Relaxed structures from a DFT study of an O dangling bond (backed by two Hf) near the interface of amorphous HfO2 on monolayer WS2

They can include metastable forms and reference structures, such as a clean host or a free molecule. Learned potentials proposed many of the starting structures, and made any amorphous part.

A periodic cell (H7Hf46O96S32W16, charge -1), relaxed in HSE06+D3(BJ):
197
Lattice="12.6808 0 0 0 10.9819 0 0 0 19.6542" pbc="T T T"
S 1.31 1.402 1.544
S 7.636 1.4 1.542
S 6.053 4.145 1.545
S 9.238 4.135 1.544
S 12.41 4.137 1.54
S 1.314 6.888 1.531
S 7.637 6.899 1.535
S 10.817 6.883 1.52
S 12.411 9.645 1.512
S 2.903 9.651 1.54
S 9.226 9.658 1.548
S 4.468 1.405 1.554
S 10.819 1.405 1.559
S 2.888 4.142 1.565
S 4.463 6.907 1.564
S 6.058 9.648 1.566
W 2.885 0.491 3.105
W 6.055 0.492 3.107
W 9.221 0.486 3.097
W 12.409 0.475 3.087
W 1.303 3.226 3.11
W 4.476 3.232 3.107
W 7.643 3.233 3.087
W 10.823 3.24 3.102
W 2.89 5.978 3.102
W 6.06 5.981 3.092
W 9.225 5.978 3.074
W 12.407 5.977 3.078
W 1.31 8.72 3.071
W 4.475 8.731 3.107
W 7.647 8.725 3.095
W 10.823 8.723 3.061
S 1.287 1.387 4.647
S 10.809 1.392 4.635
S 6.068 4.154 4.643
S 9.227 4.156 4.639
S 12.403 4.165 4.647
S 1.304 6.898 4.636
S 7.651 6.895 4.637
S 10.807 6.894 4.608
S 2.878 9.634 4.646
S 9.243 9.623 4.632
S 12.408 9.615 4.609
S 4.47 1.403 4.66
S 7.641 1.408 4.652
S 2.895 4.15 4.659
S 4.48 6.894 4.65
S 6.067 9.639 4.661
H 11.263 7.43 6.985
O 2.459 2.015 7.22
H 8.999 3.411 7.171
O 12.034 2.588 7.314
O 12.012 10.664 7.262
O 12.146 7.498 7.358
O 9.254 10.776 7.399
H 6.283 5.442 7.486
Hf 10.721 1.101 7.552
O 1.585 4.753 7.623
O 6.705 6.308 7.591
O 3.614 6.615 7.653
O 5.313 3.892 7.803
O 4.295 9.795 7.838
O 8.9 2.854 7.955
O 1.91 9.762 7.999
Hf 3.074 0.523 8.335
O 5.144 1.106 8.266
Hf 0.996 2.843 8.31
Hf 3.578 4.725 8.299
O 11 5.002 8.363
Hf 12.644 9.267 8.424
O 7.506 8.979 8.497
Hf 0.095 5.812 8.579
Hf 6.578 2.606 8.673
Hf 3.246 8.22 8.655
Hf 5.96 10.232 8.856
O 1.286 7.506 9.081
O 7.469 0.693 9.248
O 1.058 1.128 9.317
Hf 7.191 7.075 9.295
Hf 9.115 10.092 9.255
O 9.084 6.406 9.43
O 10.703 8.811 9.393
O 10.56 0.696 9.483
O 2.975 3.202 9.597
O 7.456 4.383 9.601
Hf 9.591 4.387 9.614
O 5.263 8.071 9.604
O 0.563 4.24 9.9
O 3.685 5.544 10.186
O 3.155 0.175 10.343
O 0.438 9.697 10.38
O 5.945 2.534 10.543
O 12.194 6.53 10.459
O 11.091 3.187 10.611
O 3.04 8.282 10.785
O 5.775 10.567 10.793
Hf 10.195 7.355 10.913
O 8.422 8.491 10.852
O 8.552 2.634 11.036
O 6.472 6.214 11.113
Hf 1.161 0.516 11.2
Hf 0.872 7.928 11.192
Hf 10.299 1.54 11.325
Hf 4.6 6.962 11.315
O 8.863 10.908 11.282
Hf 7.113 1.054 11.422
O 10.25 5.346 11.383
Hf 2.935 3.98 11.458
Hf 6.835 4.15 11.576
Hf 12.181 4.664 11.631
Hf 4.029 10.184 11.87
O 1.505 5.413 11.982
O 1.791 2.294 12.115
O 11.628 8.242 12.129
O 12.045 0.77 12.23
O 4.876 4.238 12.307
O 5.21 8.591 12.504
O 2.069 10.238 12.509
Hf 8.271 9.294 12.73
O 9.275 7.4 13.011
O 1.519 7.875 13.049
O 4.531 0.617 13.077
O 6.867 2.422 13.058
O 8.189 4.68 13.06
O 3.768 6.531 13.175
O 7.133 10.863 13.175
O 9.805 1.687 13.317
O 12.312 3.595 13.386
O 9.956 9.83 13.523
O 2.782 4.023 13.698
O 12.204 6.165 13.696
Hf 1.785 6.064 14.002
Hf 11.178 0.357 14.147
Hf 11.052 7.949 14.05
Hf 1.325 2.596 14.151
O 6.033 5.957 14.226
Hf 8.55 3.022 14.293
Hf 5.038 7.75 14.346
Hf 5.914 0.9 14.439
Hf 8.069 6.295 14.415
O 7.191 8.317 14.401
Hf 1.612 9.444 14.396
Hf 4.639 4.48 14.454
O 12.259 9.586 14.544
O 1.715 0.534 14.69
O 3.566 9.089 14.859
O 4.81 2.515 15.148
Hf 11.579 4.788 15.196
O 10.017 6.194 15.157
O 0.951 4.553 15.343
O 12.453 1.758 15.361
O 1.36 7.529 15.396
O 10.201 3.279 15.469
O 7.841 4.544 15.536
O 3.434 5.814 15.504
O 7.54 1.796 15.552
O 5.723 10.306 15.671
O 10.198 0.54 15.832
O 9.97 8.717 15.902
O 2.28 2.588 16.12
O 5.253 7.811 16.378
O 12.005 6.503 16.49
O 7.864 6.956 16.504
O 5.303 4.515 16.621
Hf 7.073 8.914 16.582
Hf 1.302 0.718 16.727
O 1.663 9.667 16.662
Hf 3.903 9.501 16.861
Hf 11.24 2.083 17.048
Hf 4.253 2.454 17.107
Hf 10.199 7.122 17.134
O 11.847 4.062 17.177
O 8.092 10.516 17.194
O 3.358 0.53 17.312
Hf 1.244 3.975 17.307
Hf 7.218 5.079 17.345
Hf 0.851 7.712 17.267
O 12.087 0.131 17.43
Hf 10.282 10.182 17.371
Hf 7.764 1.558 17.515
Hf 3.817 5.973 17.468
O 3.077 7.904 17.821
O 5.82 1.571 17.933
O 1.659 5.907 17.882
O 11.653 8.465 17.946
O 0.577 2.206 18.027
O 3.268 3.983 18.065
O 9.757 1.281 18.206
O 7.832 3.44 18.154
O 9.185 5.665 18.246
O 5.658 9.456 18.152
O 9.04 8.523 18.308
O 5.681 6.086 18.544
H 5.843 10.331 18.515
H 9.556 4.877 18.649
H 5.842 6.866 19.079
H 8.952 8.393 19.252

A periodic cell (H7Hf46O96S32W16, charge +1), relaxed in HSE06+D3(BJ):
197
Lattice="12.6808 0 0 0 10.9819 0 0 0 19.6542" pbc="T T T"
S 1.172 1.462 1.589
S 4.339 1.464 1.596
S 7.507 1.464 1.603
S 10.678 1.466 1.616
S 2.754 4.199 1.606
S 5.926 4.207 1.591
S 9.097 4.199 1.603
S 12.272 4.196 1.596
S 1.177 6.942 1.584
S 10.679 6.944 1.592
S 4.338 6.958 1.599
S 7.51 6.964 1.587
S 2.762 9.706 1.59
S 5.925 9.707 1.612
S 9.081 9.727 1.606
S 12.267 9.702 1.567
W 12.274 0.538 3.134
W 2.749 0.554 3.145
W 4.343 3.291 3.143
W 7.504 3.296 3.14
W 2.76 6.036 3.141
W 5.929 6.044 3.134
W 9.084 6.039 3.131
W 12.269 6.033 3.133
W 1.169 8.776 3.119
W 4.338 8.785 3.143
W 7.512 8.79 3.145
W 10.679 8.793 3.123
W 9.086 0.547 3.155
W 5.919 0.553 3.15
W 1.17 3.281 3.154
W 10.686 3.301 3.152
S 12.272 9.682 4.646
S 1.163 1.449 4.685
S 4.334 1.466 4.691
S 7.503 1.469 4.698
S 10.683 1.454 4.675
S 2.765 4.204 4.687
S 5.928 4.218 4.68
S 9.092 4.217 4.688
S 12.271 4.215 4.69
S 1.177 6.95 4.672
S 4.349 6.953 4.681
S 7.511 6.957 4.682
S 10.672 6.954 4.656
S 2.748 9.694 4.674
S 5.925 9.7 4.693
S 9.1 9.694 4.686
O 2.465 1.987 7.16
O 12.073 2.564 7.231
H 9.095 3.407 7.188
H 11.171 7.42 7.155
O 12.023 10.66 7.227
O 12.112 7.491 7.333
O 9.287 10.776 7.379
H 6.319 5.422 7.493
Hf 10.738 1.11 7.596
O 1.607 4.747 7.588
O 6.755 6.287 7.552
O 3.632 6.608 7.619
O 5.333 3.88 7.778
O 4.314 9.788 7.804
O 8.983 2.816 7.943
O 1.927 9.756 7.954
O 5.161 1.095 8.239
Hf 3.091 0.513 8.318
Hf 1.016 2.835 8.28
Hf 3.602 4.716 8.295
O 11.015 4.988 8.326
Hf 12.658 9.263 8.404
O 7.532 8.971 8.466
Hf 0.112 5.801 8.566
Hf 3.261 8.215 8.627
Hf 6.594 2.587 8.673
Hf 5.978 10.217 8.84
O 1.295 7.508 9.038
O 7.49 0.682 9.23
O 1.07 1.122 9.287
Hf 7.223 7.064 9.274
Hf 9.134 10.066 9.259
O 9.111 6.391 9.415
O 10.721 8.79 9.365
O 10.594 0.656 9.499
O 2.982 3.181 9.56
O 7.491 4.353 9.576
Hf 9.622 4.373 9.604
O 5.29 8.06 9.568
O 0.562 4.224 9.853
O 3.721 5.513 10.173
O 3.17 0.157 10.318
O 12.226 6.515 10.447
O 0.452 9.694 10.35
O 5.962 2.523 10.536
O 11.114 3.161 10.592
O 3.06 8.264 10.746
O 8.45 8.48 10.826
O 5.794 10.553 10.774
Hf 10.224 7.333 10.906
O 8.571 2.62 11.036
O 6.498 6.197 11.08
Hf 1.173 0.508 11.181
Hf 0.892 7.93 11.169
Hf 10.32 1.527 11.338
Hf 4.627 6.957 11.283
O 8.884 10.892 11.273
Hf 7.131 1.039 11.416
O 10.281 5.326 11.367
Hf 2.985 3.943 11.454
Hf 6.874 4.139 11.57
Hf 12.215 4.636 11.619
Hf 4.05 10.181 11.857
O 1.54 5.354 11.96
O 1.819 2.276 12.093
O 11.65 8.236 12.111
O 12.066 0.754 12.232
O 4.921 4.212 12.304
O 5.224 8.574 12.485
O 2.083 10.219 12.479
Hf 8.297 9.279 12.716
O 4.558 0.627 13.046
O 9.3 7.385 12.998
O 1.551 7.847 13.016
O 6.899 2.409 13.058
O 8.216 4.672 13.07
O 3.797 6.499 13.142
O 7.15 10.841 13.159
O 9.824 1.673 13.323
O 12.34 3.569 13.373
O 9.97 9.813 13.536
O 2.825 3.99 13.685
O 12.233 6.142 13.672
Hf 1.815 6.036 13.975
Hf 11.087 7.935 14.038
Hf 1.359 2.572 14.139
Hf 11.197 0.341 14.159
O 6.069 5.936 14.229
Hf 8.583 3.014 14.304
Hf 5.041 7.711 14.317
Hf 5.939 0.904 14.412
Hf 4.678 4.455 14.446
Hf 8.104 6.289 14.421
O 7.211 8.303 14.389
Hf 1.641 9.424 14.369
O 12.292 9.574 14.524
O 1.756 0.517 14.675
O 3.602 9.083 14.827
O 4.856 2.505 15.161
Hf 11.614 4.774 15.185
O 10.052 6.196 15.155
O 0.986 4.528 15.325
O 12.489 1.735 15.363
O 1.404 7.507 15.36
O 10.235 3.267 15.472
O 3.476 5.793 15.488
O 7.579 1.766 15.552
O 7.89 4.554 15.559
O 5.742 10.325 15.665
O 10.222 0.529 15.853
O 10.063 8.709 15.928
O 2.327 2.567 16.113
O 5.266 7.794 16.355
O 12.056 6.471 16.476
Hf 7.052 8.926 16.52
O 5.353 4.51 16.642
O 7.916 7.003 16.567
O 1.711 9.647 16.637
Hf 1.346 0.7 16.715
Hf 3.915 9.482 16.839
Hf 11.282 2.064 17.047
Hf 4.3 2.42 17.117
Hf 10.275 7.114 17.142
O 11.891 4.039 17.176
Hf 0.924 7.678 17.246
O 3.392 0.511 17.325
Hf 1.289 3.95 17.291
O 8.144 10.419 17.277
O 12.139 0.116 17.442
Hf 7.265 5.074 17.363
Hf 10.355 10.152 17.393
Hf 7.815 1.512 17.507
Hf 3.867 5.942 17.456
O 3.116 7.882 17.823
O 1.719 5.869 17.89
O 5.871 1.526 17.955
O 0.629 2.189 18.035
O 11.8 8.425 17.962
O 3.321 3.946 18.082
O 5.665 9.443 18.143
O 9.799 1.27 18.231
O 7.848 3.406 18.155
O 9.266 5.623 18.243
H 9.668 4.793 18.508
O 9.352 8.524 18.526
H 5.856 10.337 18.457
O 5.715 6.121 18.576
H 5.878 7.011 18.9
H 9.797 8.306 19.347

A periodic cell (H15Hf92O192S64W32, net moment 1 μB), relaxed in HSE06+D3(BJ):
395
Lattice="12.6809 10.9819 0 -12.6808 10.9819 0 0 0 19.6542" pbc="T T T"
S 1.323 1.438 1.546
S -3.423 4.164 1.537
S -0.251 4.169 1.538
S -5.029 6.925 1.513
S -1.839 6.911 1.502
S 1.338 6.923 1.526
S 7.657 6.941 1.542
S -9.766 9.689 1.532
S -6.614 9.687 1.544
S -3.43 9.695 1.525
S -0.24 9.684 1.5
S 2.927 9.687 1.538
S -8.2 12.429 1.545
S -5.03 12.426 1.526
S -1.838 12.432 1.549
S 1.33 12.422 1.542
S 7.655 12.414 1.544
S -6.61 15.169 1.544
S -3.423 15.159 1.544
S -0.253 15.159 1.541
S 6.068 15.157 1.537
S -1.846 17.906 1.527
S 1.328 17.906 1.53
S -0.254 20.666 1.52
S 2.907 4.18 1.564
S 4.484 6.946 1.568
S 6.081 9.684 1.571
S 9.248 9.694 1.56
S 4.487 12.422 1.552
S 10.837 12.421 1.564
S 2.904 15.159 1.561
S 4.475 17.923 1.554
W -1.828 8.752 3.038
W -0.255 0.514 3.096
W -1.84 3.277 3.102
W 1.323 3.263 3.11
W -6.605 6.016 3.079
W -3.438 6.014 3.058
W -0.254 6.011 3.071
W 2.909 6.015 3.102
W 6.079 6.019 3.097
W -8.189 8.767 3.094
W -5.026 8.755 3.063
W 1.331 8.757 3.066
W 4.495 8.768 3.111
W 7.666 8.763 3.107
W -9.778 11.509 3.1
W -6.609 11.511 3.09
W -3.442 11.514 3.074
W -0.255 11.494 3.082
W 2.903 11.509 3.103
W 6.072 11.511 3.109
W 9.239 11.509 3.105
W 1.321 14.245 3.108
W -8.186 14.252 3.104
W -5.02 14.253 3.082
W -1.84 14.259 3.101
W 4.493 14.25 3.103
W 7.66 14.252 3.082
W -3.438 16.998 3.08
W -0.256 16.996 3.082
W 2.906 16.996 3.098
W -1.836 19.743 3.074
W 1.329 19.74 3.071
S 1.312 1.426 4.648
S -3.438 4.2 4.632
S -0.258 4.204 4.645
S -5.014 6.934 4.616
S -1.856 6.931 4.592
S 1.321 6.935 4.633
S 7.669 6.93 4.644
S -3.421 9.647 4.573
S -0.254 9.649 4.598
S -9.778 9.67 4.64
S -6.593 9.673 4.64
S 2.895 9.671 4.645
S 9.267 9.664 4.641
S -5.023 12.424 4.635
S -1.861 12.407 4.632
S 1.304 12.405 4.643
S 10.824 12.418 4.646
S -6.594 15.17 4.642
S -3.438 15.172 4.64
S -0.259 15.181 4.648
S 6.084 15.177 4.636
S -1.855 17.91 4.614
S 1.325 17.916 4.637
S 4.501 17.914 4.64
S -0.243 20.635 4.617
S 2.916 4.186 4.659
S 4.498 6.931 4.653
S 6.083 9.679 4.667
S -8.188 12.419 4.652
S 4.486 12.424 4.659
S 7.654 12.435 4.652
S 2.914 15.169 4.657
H -3.661 10.122 6.691
H -1.421 7.447 6.957
H -1.428 18.419 6.958
H -3.659 3.422 7.15
O -10.203 13.039 7.248
O 2.474 13.017 7.243
H -3.685 14.395 7.167
O 11.695 10.596 7.269
O -0.812 10.663 7.281
O -0.635 2.565 7.351
O -0.559 7.525 7.373
O -3.553 10.793 7.369
O 9.036 10.851 7.352
O -0.638 13.558 7.356
O -0.564 18.495 7.373
H -6.404 16.4 7.455
H 6.282 16.417 7.457
O 1.573 4.772 7.635
O -5.974 6.299 7.571
O 6.711 6.277 7.565
Hf -1.976 12.185 7.566
Hf 10.669 12.215 7.588
O 1.578 15.751 7.638
O 3.615 6.612 7.66
O 3.606 17.612 7.669
O -8.414 9.808 7.842
O 4.289 9.787 7.828
O -7.374 14.864 7.819
O 5.306 14.87 7.812
O -3.753 13.801 7.927
O 8.944 13.799 7.901
O -10.83 9.798 7.951
O 1.887 9.777 7.972
Hf 3.574 4.726 8.305
Hf -9.617 11.514 8.333
Hf 3.08 11.499 8.325
O -7.535 12.08 8.279
O 5.157 12.069 8.262
Hf 3.573 15.72 8.306
Hf 1.022 2.868 8.357
O -1.702 5.008 8.35
Hf -0.048 9.295 8.42
Hf 1.029 13.839 8.356
O -1.695 15.983 8.363
Hf -0.075 20.273 8.409
O 7.553 8.948 8.526
O -5.145 8.989 8.499
Hf 0.077 5.83 8.579
Hf -9.474 8.241 8.64
Hf 3.232 8.221 8.643
Hf 0.078 16.805 8.588
Hf -6.115 13.578 8.684
Hf 6.562 13.574 8.656
Hf 5.974 10.198 8.827
Hf -6.736 10.219 8.864
O 1.27 7.522 9.074
O 1.25 18.519 9.072
O 7.52 11.637 9.172
O 1.027 1.117 9.303
Hf 7.184 7.024 9.275
Hf -5.501 7.062 9.273
O -5.209 11.659 9.271
O 1.036 12.1 9.318
O -2 8.845 9.425
Hf 9.097 10.032 9.418
Hf -3.603 10.061 9.421
O -1.989 19.8 9.431
O -3.603 6.432 9.456
O -2.24 11.702 9.46
O 10.47 11.688 9.477
O -3.593 17.399 9.464
O 2.938 3.21 9.611
Hf -3.086 4.413 9.629
O -7.408 8.095 9.581
O 5.277 8.069 9.579
O 2.95 14.195 9.604
O 7.475 15.347 9.574
O -5.216 15.367 9.589
Hf -3.087 15.378 9.632
O 0.53 4.262 9.898
O 0.544 15.237 9.902
O 3.707 5.53 10.194
O 3.695 16.518 10.196
O -9.537 11.16 10.336
O 3.157 11.163 10.327
O 0.429 9.708 10.374
O 0.413 20.698 10.361
O -0.5 6.549 10.465
O 5.949 13.499 10.525
O -0.494 17.52 10.478
O -1.599 3.194 10.608
O -6.745 13.522 10.551
O -1.588 14.167 10.607
O 3.045 8.284 10.764
O -6.915 10.57 10.797
O 5.798 10.567 10.759
O 3.033 19.271 10.757
O -4.251 8.54 10.871
O 8.452 8.527 10.885
Hf -2.48 7.355 10.954
O -4.142 13.624 11.047
O 8.535 13.607 11.041
Hf -2.478 18.315 10.969
O -6.217 6.208 11.081
O 6.476 6.213 11.108
Hf 0.866 7.945 11.191
Hf -11.527 11.509 11.2
Hf 1.165 11.506 11.209
Hf 0.854 18.941 11.193
Hf 4.604 6.975 11.31
O -3.822 10.924 11.334
O 8.855 10.916 11.315
Hf -2.388 12.545 11.348
Hf 10.294 12.544 11.345
Hf 4.596 17.968 11.299
O -2.433 5.347 11.391
Hf -5.594 12.045 11.45
Hf 7.098 12.042 11.449
O -2.432 16.311 11.403
Hf 2.957 3.982 11.486
Hf 2.953 14.963 11.481
Hf -5.84 15.137 11.588
Hf 6.836 15.129 11.569
Hf -0.493 4.674 11.651
Hf -0.49 15.644 11.653
Hf -8.658 10.2 11.881
Hf 4.044 10.196 11.855
O 1.512 5.4 11.982
O 1.507 16.371 11.992
O 1.793 2.296 12.115
O -1.052 8.259 12.143
O 1.795 13.277 12.118
O -1.053 19.241 12.149
O -0.646 0.769 12.221
O -0.644 11.746 12.218
O 4.891 4.234 12.325
O 4.891 15.193 12.312
O -7.486 8.598 12.506
O 5.216 8.601 12.5
O -10.627 10.233 12.496
O 2.085 10.236 12.498
Hf -4.417 9.298 12.785
Hf 8.267 9.289 12.786
O -3.405 7.399 13.009
O 1.518 7.876 13.041
O 4.567 11.619 13.036
O -3.4 18.373 13.025
O 1.521 18.855 13.04
O -4.499 4.676 13.05
O -8.14 11.62 13.067
O -5.817 13.409 13.069
O 6.864 13.402 13.056
O -4.494 15.663 13.072
O 3.764 17.506 13.14
O 3.768 6.54 13.16
O -5.558 10.867 13.196
O 7.133 10.866 13.191
O -2.872 12.679 13.326
O 9.801 12.671 13.322
O -0.374 3.582 13.382
O -0.371 14.563 13.392
O -2.725 9.83 13.545
O 9.955 9.829 13.545
O 2.792 4.02 13.705
O -0.486 6.152 13.666
O 2.794 15 13.709
O -0.485 17.136 13.683
Hf 1.793 6.068 14.001
Hf 1.791 17.048 14
Hf -1.621 7.946 14.074
Hf -1.621 18.927 14.083
Hf 1.329 2.596 14.158
O -6.651 5.954 14.208
O 6.03 5.963 14.229
Hf -1.495 11.344 14.159
Hf 11.183 11.344 14.16
Hf 1.33 13.578 14.162
Hf -7.663 7.733 14.347
Hf 5.031 7.752 14.348
Hf -4.135 14.006 14.313
Hf 8.543 14.005 14.302
Hf -4.62 6.291 14.416
O -5.499 8.315 14.405
O 7.19 8.316 14.414
Hf 1.617 9.446 14.392
Hf -4.616 17.272 14.435
Hf 1.61 20.426 14.397
Hf 4.647 4.478 14.474
Hf -6.776 11.885 14.466
Hf 5.908 11.879 14.458
Hf 4.649 15.452 14.461
O -0.42 9.588 14.551
O -0.422 20.573 14.553
O -10.969 11.519 14.685
O 1.712 11.519 14.683
O -9.116 9.098 14.851
O 3.566 9.098 14.856
O -2.674 6.184 15.15
Hf -1.106 4.785 15.187
O -7.879 13.494 15.165
O 4.8 13.484 15.156
Hf -1.103 15.768 15.2
O -2.669 17.167 15.169
O 0.948 4.557 15.335
O 0.954 15.539 15.343
O -0.232 1.762 15.363
O 1.365 7.533 15.385
O -0.23 12.74 15.368
O 1.358 18.515 15.386
O -2.486 3.279 15.468
O -4.856 4.54 15.53
O 3.439 5.827 15.496
O -2.483 14.261 15.48
O -4.852 15.525 15.549
O 3.457 16.829 15.48
O -5.149 12.778 15.563
O 7.532 12.774 15.551
O -6.967 10.311 15.689
O 5.716 10.303 15.679
O -2.485 11.521 15.834
O 10.195 11.523 15.835
O -2.72 8.711 15.9
O 9.975 8.71 15.908
O 2.273 2.59 16.124
O 2.273 13.568 16.126
O -0.684 6.532 16.441
O -7.434 7.809 16.375
O 5.242 7.809 16.381
O -4.825 6.947 16.497
O 7.858 6.955 16.516
O -0.677 17.503 16.467
Hf -5.613 8.906 16.598
Hf 7.063 8.909 16.606
O -7.384 15.501 16.626
O 5.296 15.497 16.611
O -11.02 9.67 16.654
O 1.657 9.668 16.655
Hf -11.385 11.703 16.73
Hf 1.293 11.7 16.731
Hf -8.78 9.507 16.861
Hf 3.895 9.502 16.867
Hf -1.446 2.088 17.053
Hf -2.491 7.117 17.132
Hf -1.446 13.066 17.058
Hf -8.438 13.438 17.124
Hf 4.244 13.432 17.117
Hf -2.481 18.102 17.148
O -0.842 4.078 17.17
O -4.596 10.519 17.189
O 8.089 10.514 17.19
O -0.835 15.053 17.18
Hf 1.235 3.982 17.305
Hf -5.469 5.076 17.347
Hf 0.841 7.72 17.259
O -9.332 11.515 17.319
O 3.349 11.512 17.318
Hf 1.24 14.958 17.311
Hf 0.85 18.702 17.264
Hf -2.41 10.183 17.375
Hf 10.28 10.184 17.378
O -0.601 11.109 17.432
O 12.084 11.114 17.43
Hf -5.469 16.063 17.364
Hf 3.81 5.982 17.468
Hf -4.926 12.539 17.531
Hf 7.76 12.536 17.52
Hf 3.814 16.965 17.459
O 3.066 7.909 17.823
O 3.073 18.892 17.816
O 1.642 5.917 17.868
O -6.87 12.558 17.946
O 5.816 12.552 17.936
O 1.657 16.895 17.867
O 0.561 2.214 18.024
O -1.045 8.454 17.951
O 0.566 13.188 18.029
O -1.028 19.442 17.956
O 3.255 3.994 18.066
O 7.832 14.42 18.149
O 3.265 14.972 18.06
O -3.507 5.664 18.246
O -7.028 9.442 18.159
O 5.648 9.454 18.162
O -2.929 12.257 18.21
O 9.754 12.259 18.209
O -4.851 14.422 18.165
O -3.672 8.518 18.292
O 9.036 8.528 18.314
O -3.502 16.649 18.257
O -7.008 6.081 18.539
O 5.669 6.085 18.549
H -6.842 10.31 18.536
H 5.83 10.326 18.531
H -3.138 4.88 18.657
H -3.134 15.864 18.669
H -6.848 6.85 19.089
H 5.826 6.85 19.107
H -3.774 8.374 19.233
H 8.948 8.392 19.257
